Relaxed structures: K(110) on VN(001) (rock salt structure)

The metal film is strained to fit the substrate, and the learned potential PET-MAD placed it. DFT then relaxed the substrate's upper half and the film's two nearest planes, with the rest of the film rigid.

The substrate's slab alone (56 N and 56 V atoms), relaxed in r2SCAN+rVV10:
112
Lattice="2.894 8.682 0 -11.576 5.788 0 0 0 31.4232" pbc="T T F"
N -5.777 2.893 5.5
N -2.883 2.893 5.5
N 0.011 2.893 5.5
N -11.565 5.787 5.5
N -8.671 5.787 5.5
N -5.777 5.787 5.5
N -2.883 5.787 5.5
N 0.011 5.787 5.5
N -8.671 8.681 5.5
N -5.777 8.681 5.5
N -2.883 8.681 5.5
N 0.011 8.681 5.5
N -8.671 11.575 5.5
N -5.777 11.575 5.5
V -1.433 1.445 5.735
V -7.221 4.339 5.735
V -4.327 4.339 5.735
V -1.433 4.339 5.735
V -10.115 7.233 5.735
V -7.221 7.233 5.735
V -4.327 7.233 5.735
V -1.433 7.233 5.735
V 1.461 7.233 5.735
V -10.115 10.127 5.735
V -7.221 10.127 5.735
V -4.327 10.127 5.735
V -1.433 10.127 5.735
V -7.221 13.021 5.735
V 0 0 7.63
N -1.447 1.447 7.63
V -5.788 2.894 7.63
V -2.894 2.894 7.63
V 0 2.894 7.63
N -7.235 4.341 7.63
N -4.341 4.341 7.63
N -1.447 4.341 7.63
N 1.447 4.341 7.63
V -8.682 5.788 7.63
V -5.788 5.788 7.63
V -2.894 5.788 7.63
V 0 5.788 7.63
N -10.129 7.235 7.63
N -7.235 7.235 7.63
N -4.341 7.235 7.63
N -1.447 7.235 7.63
N 1.447 7.235 7.63
V -8.682 8.682 7.63
V -5.788 8.682 7.63
V -2.894 8.682 7.63
V 0 8.682 7.63
N -7.235 10.129 7.63
N -4.341 10.129 7.63
N -1.447 10.129 7.63
V -8.682 11.576 7.63
V -5.788 11.576 7.63
N -7.235 13.023 7.63
N 0.013 2.817 9.703
N -2.883 2.995 9.686
N -2.895 5.687 9.685
N -8.566 5.791 9.692
N -0.053 5.838 9.683
N -5.798 5.86 9.705
N -0.014 8.58 9.692
N -8.794 8.675 9.69
N -5.66 8.692 9.686
N 2.774 8.675 9.687
N -2.875 8.779 9.693
N -8.629 11.542 9.706
N -2.828 11.53 9.682
N -5.84 11.605 9.705
V -1.596 1.449 9.803
V -7.152 4.281 9.801
V -1.337 4.324 9.798
V -4.436 4.361 9.799
V 1.365 4.392 9.802
V -10.143 7.053 9.771
V 1.459 7.126 9.806
V -4.19 7.229 9.804
V -1.606 7.22 9.785
V -7.213 7.416 9.772
V -7.224 9.981 9.776
V -1.276 10.141 9.781
V -4.338 10.245 9.803
V -7.243 13.164 9.776
V -2.844 2.823 11.608
V 0.027 2.887 11.611
V -5.848 2.966 11.613
V -8.709 5.743 11.597
V 0.064 5.72 11.614
V -5.803 5.797 11.613
V -2.938 5.86 11.608
V -2.928 8.637 11.607
V -8.65 8.724 11.596
V -5.784 8.689 11.604
V 0.041 8.727 11.607
V 2.892 8.678 11.606
V -8.705 11.541 11.608
V -5.756 11.612 11.608
N -4.333 4.337 11.833
N -1.447 4.346 11.831
N -10.106 7.213 11.823
N -1.438 7.237 11.813
N -7.251 7.255 11.823
N -7.205 10.145 11.845
N -1.448 10.127 11.811
N -7.259 13.007 11.847
N -1.408 1.442 11.894
N -7.242 4.38 11.905
N -4.372 7.243 11.896
N 1.444 7.217 11.863
N -10.113 10.092 11.904
N -4.332 10.147 11.859

The strained film alone (24 K atoms), relaxed in r2SCAN+rVV10:
24
Lattice="2.894 8.682 0 -11.576 5.788 0 0 0 31.4232" pbc="T T F"
K -1.284 3.648 14.609
K -5.249 5.107 14.624
K 2.104 6.867 14.633
K -9.137 7.194 14.603
K -1.719 8.79 14.607
K -5.758 10.351 14.595
K -1.458 0.838 18.363
K -2 6.131 18.403
K -5.907 7.909 18.396
K -9.709 9.954 18.375
K -2.482 11.318 18.436
K -6.331 13.223 18.372
K -1.785 3.412 22.159
K -5.643 5.341 22.159
K 1.592 6.788 22.159
K -9.502 7.271 22.159
K -2.267 8.718 22.159
K -6.126 10.647 22.159
K -2.026 6.065 25.908
K -5.884 7.994 25.908
K 1.351 9.441 25.908
K -9.743 9.924 25.908
K -2.508 11.371 25.908
K -6.367 13.3 25.908

The substrate's slab alone (56 N and 56 V atoms), relaxed in r2SCAN+rVV10:
112
Lattice="2.894 8.682 0 -11.576 5.788 0 0 0 31.4232" pbc="T T F"
N -5.777 2.893 5.5
N -2.883 2.893 5.5
N 0.011 2.893 5.5
N -11.565 5.787 5.5
N -8.671 5.787 5.5
N -5.777 5.787 5.5
N -2.883 5.787 5.5
N 0.011 5.787 5.5
N -8.671 8.681 5.5
N -5.777 8.681 5.5
N -2.883 8.681 5.5
N 0.011 8.681 5.5
N -8.671 11.575 5.5
N -5.777 11.575 5.5
V -1.433 1.445 5.735
V -7.221 4.339 5.735
V -4.327 4.339 5.735
V -1.433 4.339 5.735
V -10.115 7.233 5.735
V -7.221 7.233 5.735
V -4.327 7.233 5.735
V -1.433 7.233 5.735
V 1.461 7.233 5.735
V -10.115 10.127 5.735
V -7.221 10.127 5.735
V -4.327 10.127 5.735
V -1.433 10.127 5.735
V -7.221 13.021 5.735
V 0 0 7.63
N -1.447 1.447 7.63
V -5.788 2.894 7.63
V -2.894 2.894 7.63
V 0 2.894 7.63
N -7.235 4.341 7.63
N -4.341 4.341 7.63
N -1.447 4.341 7.63
N 1.447 4.341 7.63
V -8.682 5.788 7.63
V -5.788 5.788 7.63
V -2.894 5.788 7.63
V 0 5.788 7.63
N -10.129 7.235 7.63
N -7.235 7.235 7.63
N -4.341 7.235 7.63
N -1.447 7.235 7.63
N 1.447 7.235 7.63
V -8.682 8.682 7.63
V -5.788 8.682 7.63
V -2.894 8.682 7.63
V 0 8.682 7.63
N -7.235 10.129 7.63
N -4.341 10.129 7.63
N -1.447 10.129 7.63
V -8.682 11.576 7.63
V -5.788 11.576 7.63
N -7.235 13.023 7.63
N -2.903 2.891 9.709
N -0.01 2.892 9.709
N -8.691 5.785 9.709
N -5.798 5.786 9.709
N -2.903 5.786 9.709
N -0.007 5.782 9.709
N -8.691 8.678 9.709
N -5.795 8.677 9.71
N -2.899 8.675 9.71
N -0.004 8.676 9.71
N 2.888 8.676 9.709
N -8.686 11.57 9.71
N -5.793 11.569 9.71
N -2.9 11.571 9.71
V -1.456 1.442 9.801
V -7.244 4.337 9.802
V -4.352 4.34 9.802
V -1.459 4.339 9.801
V 1.438 4.336 9.799
V -10.141 7.233 9.801
V -7.246 7.233 9.8
V -4.351 7.23 9.799
V -1.453 7.227 9.799
V 1.441 7.225 9.8
V -7.242 10.119 9.799
V -4.346 10.118 9.8
V -1.454 10.119 9.802
V -7.241 13.015 9.801
V -5.771 2.905 11.632
V -2.879 2.899 11.632
V 0.019 2.903 11.632
V -11.562 5.793 11.632
V -8.665 5.798 11.632
V -5.771 5.79 11.632
V -2.875 5.795 11.632
V 0.013 5.794 11.632
V -8.665 8.684 11.632
V -5.772 8.694 11.632
V -2.883 8.691 11.632
V 0.015 8.695 11.632
V -8.668 11.59 11.632
V -5.776 11.583 11.632
N -1.436 1.452 11.882
N -7.225 4.346 11.882
N -4.33 4.346 11.883
N -1.437 4.346 11.882
N -10.119 7.24 11.882
N -7.224 7.24 11.882
N -4.331 7.24 11.88
N -1.437 7.241 11.881
N 1.456 7.24 11.882
N -10.118 10.134 11.881
N -7.226 10.134 11.881
N -4.331 10.135 11.882
N -1.437 10.134 11.883
N -7.224 13.028 11.883

The strained film alone (24 K atoms), relaxed in r2SCAN+rVV10:
24
Lattice="2.894 8.682 0 -11.576 5.788 0 0 0 31.4232" pbc="T T F"
K -1.598 3.618 14.069
K -5.457 5.547 14.069
K 1.779 6.994 14.069
K -9.315 7.477 14.069
K -2.08 8.924 14.069
K -5.939 10.853 14.069
K -1.357 0.965 17.817
K -5.215 2.895 17.817
K -9.074 4.824 17.817
K -1.839 6.271 17.817
K -5.698 8.2 17.817
K -9.556 10.13 17.817
K -1.598 3.618 21.566
K -5.457 5.547 21.566
K 1.779 6.994 21.566
K -9.315 7.477 21.566
K -2.08 8.924 21.566
K -5.939 10.853 21.566
K -1.357 0.965 25.315
K -5.215 2.895 25.315
K -9.074 4.824 25.315
K -1.839 6.271 25.315
K -5.698 8.2 25.315
K -9.556 10.13 25.315
